Relaxed structures from a DFT study of these cases:
- As in place of one Ni atom 0.1 Å below the Ni/Si-terminated NiSi(010) surface; axes b < a < c
- As in place of one Ni atom 3.3 Å below the Ni/Si-terminated NiSi(010) surface; axes b < a < c
- As in place of one Ni atom 5.0 Å below the Ni/Si-terminated NiSi(010) surface; axes b < a < c

They can include metastable forms, forms that only their symmetry keeps from distorting, and reference structures, such as a clean host or a free molecule. Many lattices were held, and may come from another functional. Learned potentials proposed many of the starting structures, and made any amorphous part.

A slab (1 As, 27 Ni and 28 Si atoms), relaxed in rev-vdW-DF2 with the first 16 atoms held:
56
Lattice="7.6088 0 0 -0.6272 7.5829 0 0 0 23.6" pbc="T T F"
Ni 6.301 1.15 5.5
Ni 0.941 2.583 5.5
Si 3.208 2.787 5.5
Si 6.317 3.427 5.5
Ni 2.183 4.942 5.5
Ni 4.431 6.374 5.5
Si 6.699 6.578 5.5
Si 2.199 7.218 5.5
Si 4.782 0.365 7.181
Si 0.283 1.005 7.181
Ni 2.55 1.209 7.181
Ni 4.799 2.641 7.181
Si 0.664 4.156 7.181
Si 3.774 4.796 7.181
Ni 6.041 5 7.181
Ni 0.681 6.433 7.181
Si 3.192 2.791 8.837
Si 6.316 3.413 8.835
Si 6.687 6.583 8.839
Si 2.205 7.213 8.842
Ni 6.287 1.138 8.859
Ni 0.926 2.574 8.869
Ni 2.174 4.935 8.879
Ni 4.421 6.366 8.878
Si 4.779 0.368 10.543
Si 0.276 0.986 10.523
Ni 2.554 1.216 10.523
Ni 4.794 2.642 10.516
Si 0.644 4.15 10.529
Si 3.782 4.787 10.538
Ni 6.043 4.997 10.523
Ni 0.684 6.442 10.519
Ni 6.305 1.15 12.234
Ni 0.928 2.539 12.175
Si 3.192 2.8 12.21
Si 6.283 3.398 12.187
Ni 2.176 4.932 12.161
Ni 4.418 6.398 12.226
Si 6.688 6.604 12.17
Si 2.227 7.235 12.193
Ni 0.719 6.381 13.744
Si 0.603 4.08 13.812
Ni 6.021 5.023 13.753
Si 4.882 0.512 13.913
Si 0.261 0.859 13.939
Ni 2.559 1.188 13.932
Ni 4.717 2.77 13.948
Si 3.689 4.898 13.953
Ni 0.771 2.461 15.442
Ni 4.612 6.486 15.365
Si 2.415 7.108 15.419
Si 3.009 2.934 15.489
Si 6.321 3.517 15.522
Ni 1.882 4.943 15.497
Si -0.407 5.843 15.742
As 6.9 0.438 16.276

A slab (1 As, 27 Ni and 28 Si atoms), relaxed in rev-vdW-DF2 with the first 16 atoms held:
56
Lattice="7.6088 0 0 -0.6272 7.5829 0 0 0 23.6" pbc="T T F"
Ni 6.301 1.15 5.5
Ni 0.941 2.583 5.5
Si 3.208 2.787 5.5
Si 6.317 3.427 5.5
Ni 2.183 4.942 5.5
Ni 4.431 6.374 5.5
Si 6.699 6.578 5.5
Si 2.199 7.218 5.5
Si 4.782 0.365 7.181
Si 0.283 1.005 7.181
Ni 2.55 1.209 7.181
Ni 4.799 2.641 7.181
Si 0.664 4.156 7.181
Si 3.774 4.796 7.181
Ni 6.041 5 7.181
Ni 0.681 6.433 7.181
Si 3.189 2.791 8.826
Si 6.326 3.41 8.826
Si 6.693 6.584 8.846
Si 2.203 7.208 8.841
Ni 6.294 1.138 8.856
Ni 0.927 2.57 8.867
Ni 2.17 4.931 8.875
Ni 4.425 6.365 8.887
Si 4.766 0.381 10.529
Si 0.271 1.004 10.543
Ni 2.551 1.217 10.512
Ni 4.799 2.641 10.492
Si 0.65 4.15 10.531
Si 3.781 4.759 10.516
Ni 6.048 4.988 10.511
Ni 0.686 6.442 10.538
Ni 4.406 6.371 12.149
Ni 6.282 1.131 12.245
Ni 0.941 2.561 12.189
Si 3.218 2.758 12.216
Si 6.296 3.374 12.173
Ni 2.195 4.946 12.153
Si 6.67 6.615 12.163
Si 2.225 7.254 12.216
Ni 6.012 5.003 13.734
Si 0.608 4.206 13.756
Si 3.762 4.767 13.835
Ni 0.667 6.455 13.775
Ni 2.547 1.205 13.916
Ni 4.791 2.651 13.91
Si 4.898 0.386 13.966
Si 0.212 0.984 13.998
Ni 0.897 2.653 15.291
Ni 2.096 4.937 15.344
Ni 4.436 6.257 15.391
Si 2.295 7.152 15.443
Si 6.706 6.509 15.507
Si 3.1 2.907 15.559
Si 6.506 3.692 15.572
As 5.101 2.02 16.417

A slab (1 As, 27 Ni and 28 Si atoms), relaxed in rev-vdW-DF2 with the first 16 atoms held:
56
Lattice="7.6088 0 0 -0.6272 7.5829 0 0 0 23.6" pbc="T T F"
Ni 6.301 1.15 5.5
Ni 0.941 2.583 5.5
Si 3.208 2.787 5.5
Si 6.317 3.427 5.5
Ni 2.183 4.942 5.5
Ni 4.431 6.374 5.5
Si 6.699 6.578 5.5
Si 2.199 7.218 5.5
Si 4.782 0.365 7.181
Si 0.283 1.005 7.181
Ni 2.55 1.209 7.181
Ni 4.799 2.641 7.181
Si 0.664 4.156 7.181
Si 3.774 4.796 7.181
Ni 6.041 5 7.181
Ni 0.681 6.433 7.181
Si 3.197 2.788 8.84
Si 6.316 3.405 8.835
Si 6.698 6.579 8.847
Si 2.207 7.205 8.841
Ni 6.288 1.131 8.866
Ni 0.931 2.567 8.852
Ni 2.178 4.932 8.878
Ni 4.425 6.37 8.871
Si 0.272 0.963 10.522
Ni 2.547 1.2 10.515
Ni 4.789 2.642 10.517
Si 0.658 4.139 10.521
Si 3.802 4.813 10.532
Ni 6.063 4.999 10.513
Si 4.786 0.359 10.567
Ni 0.685 6.443 10.551
Si 6.337 3.371 12.146
Ni 2.173 4.994 12.13
Ni 6.326 1.111 12.233
Ni 0.917 2.493 12.176
Si 3.138 2.82 12.15
Si 6.693 6.553 12.245
Ni 4.428 6.398 12.271
Si 2.231 7.289 12.257
Ni 4.74 2.696 13.693
Si 0.664 4.147 13.705
Ni 6.045 4.877 13.794
Ni 0.728 6.457 13.817
Si 3.748 4.849 13.887
Si 4.977 0.489 14.043
Si 0.353 1.002 14.031
Ni 2.641 1.235 14.019
Ni 6.076 6.946 15.015
Ni 2.024 4.93 15.415
Si 2.533 7.063 15.368
Ni 0.934 2.721 15.464
Si 3.258 2.998 15.569
Si 5.769 3.08 15.723
Si -0.304 5.034 15.853
As 7.043 1.175 16.474

A slab (1 As, 27 Ni and 28 Si atoms), relaxed in rev-vdW-DF2 with the first 16 atoms held:
56
Lattice="7.6088 0 0 -0.6272 7.5829 0 0 0 23.6" pbc="T T F"
Ni 6.301 1.15 5.5
Ni 0.941 2.583 5.5
Si 3.208 2.787 5.5
Si 6.317 3.427 5.5
Ni 2.183 4.942 5.5
Ni 4.431 6.374 5.5
Si 6.699 6.578 5.5
Si 2.199 7.218 5.5
Si 4.782 0.365 7.181
Si 0.283 1.005 7.181
Ni 2.55 1.209 7.181
Ni 4.799 2.641 7.181
Si 0.664 4.156 7.181
Si 3.774 4.796 7.181
Ni 6.041 5 7.181
Ni 0.681 6.433 7.181
Si 3.183 2.79 8.835
Si 6.322 3.421 8.834
Si 6.685 6.58 8.83
Si 2.212 7.214 8.839
Ni 6.292 1.141 8.863
Ni 0.928 2.57 8.879
Ni 2.175 4.939 8.859
Ni 4.422 6.36 8.875
Si 4.771 0.367 10.524
Si 0.283 0.973 10.519
Ni 2.561 1.188 10.549
Ni 4.788 2.643 10.482
Si 0.647 4.188 10.5
Si 3.764 4.779 10.542
Ni 6.036 5.014 10.513
Ni 0.693 6.451 10.503
Ni 0.944 2.568 12.104
Si 6.339 3.402 12.131
Ni 6.311 1.14 12.192
Si 3.202 2.717 12.21
Ni 2.164 4.937 12.185
Ni 4.412 6.387 12.184
Si 6.686 6.6 12.182
Si 2.162 7.258 12.304
Si 4.654 0.467 13.818
Si 0.505 1.044 13.817
Ni 4.823 2.687 13.835
Si 0.646 4.097 13.82
Si 3.808 4.735 13.773
Ni 6.068 4.978 13.766
Ni 0.66 6.403 13.847
Ni 6.328 1.143 15.227
Ni 4.388 6.343 15.231
Ni 2.199 4.848 15.304
Si 6.604 6.663 15.365
Si 2.239 7.129 15.383
Ni 0.92 2.576 15.456
Si 6.409 3.422 15.478
Si 3.302 2.881 15.564
As 2.294 1.27 16.921

A slab (1 As, 27 Ni and 28 Si atoms), relaxed in rev-vdW-DF2 with the first 16 atoms held:
56
Lattice="7.6088 0 0 -0.6272 7.5829 0 0 0 23.6" pbc="T T F"
Ni 6.301 1.15 5.5
Ni 0.941 2.583 5.5
Si 3.208 2.787 5.5
Si 6.317 3.427 5.5
Ni 2.183 4.942 5.5
Ni 4.431 6.374 5.5
Si 6.699 6.578 5.5
Si 2.199 7.218 5.5
Si 4.782 0.365 7.181
Si 0.283 1.005 7.181
Ni 2.55 1.209 7.181
Ni 4.799 2.641 7.181
Si 0.664 4.156 7.181
Si 3.774 4.796 7.181
Ni 6.041 5 7.181
Ni 0.681 6.433 7.181
Si 3.185 2.788 8.832
Si 6.327 3.414 8.828
Si 6.688 6.587 8.84
Si 2.206 7.217 8.846
Ni 6.295 1.143 8.858
Ni 0.93 2.564 8.88
Ni 2.166 4.939 8.862
Ni 4.42 6.366 8.891
Si 4.795 0.398 10.525
Si 0.279 0.985 10.541
Ni 4.792 2.653 10.491
Si 0.631 4.174 10.51
Si 3.759 4.753 10.523
Ni 6.044 4.993 10.496
Ni 0.687 6.452 10.517
Ni 2.561 1.204 10.558
Ni 4.448 6.352 12.102
Ni 6.341 1.14 12.249
Ni 0.934 2.587 12.151
Si 3.205 2.714 12.25
Si 6.297 3.402 12.185
Ni 2.148 4.943 12.16
Si 6.701 6.563 12.205
Si 2.175 7.254 12.279
Si 4.643 0.453 13.714
Si 3.8 4.782 13.712
Ni 6.08 4.975 13.828
Si 0.599 1.047 13.851
Si 0.695 4.129 13.884
Ni 0.695 6.402 13.879
Ni 4.727 2.708 13.983
Ni 6.321 1.093 15.102
Ni 4.415 6.373 15.281
Si 2.294 7.223 15.28
Ni 2.323 4.907 15.4
Si 6.635 6.692 15.413
Ni 0.956 2.616 15.465
Si 6.457 3.306 15.507
As 3.146 2.083 15.857
Si 4.498 4.343 16.267

A slab (1 As, 27 Ni and 28 Si atoms), relaxed in rev-vdW-DF2 with the first 16 atoms held:
56
Lattice="7.6088 0 0 -0.6272 7.5829 0 0 0 23.6" pbc="T T F"
Ni 6.301 1.15 5.5
Ni 0.941 2.583 5.5
Si 3.208 2.787 5.5
Si 6.317 3.427 5.5
Ni 2.183 4.942 5.5
Ni 4.431 6.374 5.5
Si 6.699 6.578 5.5
Si 2.199 7.218 5.5
Si 4.782 0.365 7.181
Si 0.283 1.005 7.181
Ni 2.55 1.209 7.181
Ni 4.799 2.641 7.181
Si 0.664 4.156 7.181
Si 3.774 4.796 7.181
Ni 6.041 5 7.181
Ni 0.681 6.433 7.181
Si 6.696 6.57 8.847
Si 2.219 7.202 8.841
Ni 6.277 1.145 8.863
Ni 0.919 2.57 8.867
Si 3.182 2.777 8.85
Si 6.297 3.432 8.855
Ni 2.183 4.934 8.883
Ni 4.428 6.357 8.885
Si 0.579 4.244 10.423
Si 0.274 0.937 10.475
Ni 2.594 1.168 10.532
Ni 4.783 2.627 10.514
Si 4.811 0.339 10.579
Si 3.742 4.788 10.584
Ni 6.015 5.046 10.554
Ni 0.707 6.475 10.604
Ni 6.326 1.193 12.277
Si 3.333 2.717 12.304
As 0.835 2.753 12.319
Si 5.967 3.536 12.296
Ni 2.196 4.948 12.274
Ni 4.448 6.367 12.271
Si 6.714 6.634 12.304
Si 2.246 7.248 12.31
Si 4.867 0.338 14.004
Si 3.733 4.826 14.007
Ni 6.005 5.037 14.006
Ni 0.704 6.49 13.974
Ni 2.627 1.158 14.093
Ni 4.766 2.638 14.087
Si 0.283 0.93 14.172
Si 0.57 4.28 14.224
Ni 6.263 1.091 15.643
Ni 0.886 2.565 15.632
Ni 2.183 4.931 15.629
Ni 4.418 6.346 15.6
Si 3.129 2.863 15.694
Si 6.345 3.404 15.716
Si 2.305 7.176 15.73
Si 6.691 6.565 15.776

A slab (1 As, 27 Ni and 28 Si atoms), relaxed in rev-vdW-DF2 with the first 16 atoms held:
56
Lattice="7.6088 0 0 -0.6272 7.5829 0 0 0 23.6" pbc="T T F"
Ni 6.301 1.15 5.5
Ni 0.941 2.583 5.5
Si 3.208 2.787 5.5
Si 6.317 3.427 5.5
Ni 2.183 4.942 5.5
Ni 4.431 6.374 5.5
Si 6.699 6.578 5.5
Si 2.199 7.218 5.5
Si 4.782 0.365 7.181
Si 0.283 1.005 7.181
Ni 2.55 1.209 7.181
Ni 4.799 2.641 7.181
Si 0.664 4.156 7.181
Si 3.774 4.796 7.181
Ni 6.041 5 7.181
Ni 0.681 6.433 7.181
Si 2.262 7.109 8.73
Si 3.207 2.847 8.784
Ni 6.286 1.153 8.851
Ni 0.885 2.594 8.879
Si 6.269 3.445 8.888
Ni 4.445 6.316 8.89
Si 6.712 6.557 8.877
Ni 2.139 4.887 8.956
Si 5.084 0.24 10.622
Si 0.112 1.013 10.619
As 2.602 1.043 10.627
Ni 4.766 2.591 10.618
Si 0.591 4.12 10.616
Si 3.76 4.727 10.614
Ni 6.02 4.991 10.613
Ni 0.638 6.419 10.609
Ni 0.9 2.596 12.349
Si 6.266 3.438 12.341
Ni 2.144 4.887 12.271
Ni 4.45 6.309 12.341
Si 6.715 6.552 12.343
Ni 6.294 1.152 12.393
Si 3.226 2.853 12.465
Si 2.272 7.107 12.513
Ni 6.046 4.983 14.04
Ni 0.661 6.435 14.036
Si 4.804 0.35 14.069
Si 0.317 1.004 14.052
Ni 2.581 1.2 14.067
Ni 4.801 2.646 14.092
Si 0.662 4.169 14.05
Si 3.77 4.813 14.069
Ni 6.307 1.115 15.599
Ni 0.925 2.566 15.599
Ni 2.154 4.917 15.615
Ni 4.405 6.347 15.629
Si 3.178 2.858 15.736
Si 6.408 3.399 15.695
Si 6.664 6.624 15.704
Si 2.257 7.189 15.734
